Relaxed surfaces of LaMnSi (Pnma)

Miller indices refer to the conventional cell with roughly a = 7.5 Å, b = 4.3 Å, c = 8.2 Å. A slab's termination, or an adsorbate's site, needn't be the most stable one. Unless it was free, the lattice is the bulk crystal's, which may come from another functional.

A (101) slab (8 La, 8 Mn and 8 Si atoms), relaxed in r2SCAN with the first 12 atoms held:
24
Lattice="4.313 0 0 0 11.0738 0 0 0 24.7872" pbc="T T F"
Mn 1.078 4.616 10.108
Si 3.235 10.796 10.168
Mn 1.078 9.488 10.711
Si 3.235 3.947 11.357
La 3.235 7.124 11.362
La 1.078 1.674 11.457
La 3.235 10.488 13.33
La 1.078 5.038 13.426
Si 1.078 8.215 13.431
Mn 3.235 2.674 14.076
Si 1.078 1.366 14.619
Mn 3.235 7.546 14.679
La 3.235 5.316 7.864
La 1.078 11.059 7.918
Si 1.078 3.042 8.114
Mn 3.235 8.697 8.796
Si 1.078 7.352 9.051
Mn 3.235 2.381 9.249
Mn 1.078 9.781 15.538
Si 3.235 4.81 15.736
Mn 1.078 3.464 15.992
Si 3.235 9.12 16.673
La 3.235 1.103 16.87
La 1.078 6.846 16.923

A (201) slab (16 La, 16 Mn and 16 Si atoms, net moment 0.1 μB), relaxed in r2SCAN with the first 23 atoms held:
48
Lattice="4.313 0 0 0 18.018 0 0 0 30.3725" pbc="T T F"
Si 1.078 16.664 12.287
Si 3.235 5.76 12.393
La 3.235 0.841 12.886
Mn 3.235 15.645 13.27
La 3.235 8.783 13.37
Si 3.235 12.644 13.356
Mn 1.078 11.233 13.473
Mn 3.235 3.717 14.593
Si 1.078 2.305 14.71
La 1.078 6.166 14.697
Mn 1.078 17.322 14.796
La 1.078 14.108 15.18
Si 1.078 9.189 15.673
Si 3.235 16.303 15.78
La 3.235 11.385 16.273
Si 3.235 5.169 16.742
Mn 3.235 8.17 16.657
La 3.235 1.309 16.756
Mn 1.078 3.758 16.86
Mn 3.235 14.26 17.979
Si 1.078 12.849 18.097
La 1.078 16.709 18.083
Mn 1.078 9.848 18.182
La 1.078 3.077 7.963
Si 1.078 17.63 8.063
Mn 3.235 0.704 8.249
Si 1.078 5.981 9.081
La 3.235 8.19 9.454
Mn 3.235 5.008 9.931
La 3.235 16.249 9.887
Si 3.235 2.326 10.098
Mn 1.078 0.794 10.285
Si 1.078 9.706 11.256
La 1.078 13.595 11.322
Mn 3.235 11.074 11.404
Mn 1.078 6.896 11.467
La 1.078 3.663 11.845
La 1.078 6.747 18.613
Si 1.078 1.722 18.907
Si 3.235 8.986 19.071
La 3.235 3.776 19.731
Mn 3.235 0.505 19.955
Mn 1.078 14.369 20.037
La 3.235 11.869 20.148
Si 3.235 15.71 20.182
Mn 1.078 1.918 21.366
La 1.078 16.999 22.134
Si 3.235 1.185 22.351

A (102) slab (16 La, 16 Mn and 16 Si atoms, net moment 2.1 μB), relaxed in r2SCAN with the first 20 atoms held:
48
Lattice="4.313 0 0 0 16.985 0 0 0 30.617" pbc="T T F"
La 1.078 16.333 12.438
Mn 3.235 2.127 12.81
Mn 1.078 4.383 13.03
La 3.235 7.162 13.402
Mn 3.235 14.308 13.82
La 3.235 10.983 14.172
Si 3.235 4.155 14.427
Si 3.235 16.758 14.674
Si 1.078 13.247 14.759
Si 1.078 8.865 15.005
La 1.078 2.037 15.26
Mn 1.078 15.697 15.612
La 1.078 5.858 16.031
Mn 3.235 8.637 16.403
Mn 1.078 10.894 16.622
La 3.235 13.672 16.994
Mn 3.235 3.833 17.413
La 3.235 0.508 17.765
Si 3.235 10.665 18.02
Si 3.235 6.283 18.266
Si 1.078 12.622 8.308
La 1.078 9.771 8.819
Mn 3.235 12.592 9.372
Mn 1.078 14.747 9.543
La 3.235 0.604 9.825
La 3.235 4.523 10.529
Mn 3.235 7.873 10.495
Si 3.235 10.293 11.031
Si 3.235 14.634 10.998
Si 1.078 6.666 11.155
Si 1.078 2.337 11.388
La 1.078 12.456 11.71
Mn 1.078 9.16 11.955
Si 1.078 2.765 18.456
Si 1.078 15.371 18.598
La 1.078 8.536 18.865
Mn 1.078 5.24 19.229
La 1.078 12.395 19.571
Mn 3.235 15.06 19.977
Mn 1.078 0.53 20.064
La 3.235 3.177 20.673
Mn 3.235 10.427 21.141
Si 3.235 0.235 21.334
La 3.235 7.119 21.497
Si 1.078 9.324 21.822
Si 3.235 13.01 21.791
La 1.078 15.239 22.341
Mn 1.078 11.736 22.509

A (100) slab (8 La, 8 Mn and 8 Si atoms), relaxed in r2SCAN:
24
Lattice="4.313 0 0 0 8.2061 0 0 0 29.826" pbc="T T F"
Si 1.078 0.7 8.063
Mn 3.235 7.967 8.716
La 3.235 2.668 9.067
La 1.078 5.727 9.367
Mn 1.078 0.503 10.579
Si 3.235 7.219 11.064
Si 1.078 3.202 11.385
Mn 3.235 4.581 11.887
La 3.235 1.491 12.993
La 1.078 6.673 13.203
Mn 1.078 3.607 13.976
Si 3.235 4.869 14.516
Si 1.078 0.766 15.307
Mn 3.235 7.711 15.847
La 3.235 2.57 16.62
La 1.078 5.595 16.83
Mn 1.078 0.479 17.936
Si 3.235 7.306 18.439
Si 1.078 3.117 18.759
Mn 3.235 4.607 19.244
La 3.235 1.625 20.456
La 1.078 6.772 20.757
Mn 1.078 3.864 21.107
Si 3.235 4.805 21.759
